Relaxed crystal structures

Co17Ni12 (I-43m), relaxed in r2SCAN:
{"group": "I-43m", "cell": {"a": 8.563}, "sites": [["Co", "2a", 0, 0, 0], ["Co", "8c", 0.1738, 0.1738, 0.1738], ["Co", "24g", 0.0916, 0.0916, 0.718], ["Ni", "24g", 0.1414, 0.1414, 0.4587]]}

YMgCo2Ni2 (Imm2), relaxed in r2SCAN:
{"group": "Imm2", "cell": {"a": 4.858, "b": 5.055, "c": 6.988}, "sites": [["Y", "2a", 0, 0, 0], ["Mg", "2b", 0, 0.5, 0.2436], ["Co", "4c", 0.2527, 0, 0.3726], ["Ni", "4d", 0, 0.2477, 0.6228]]}
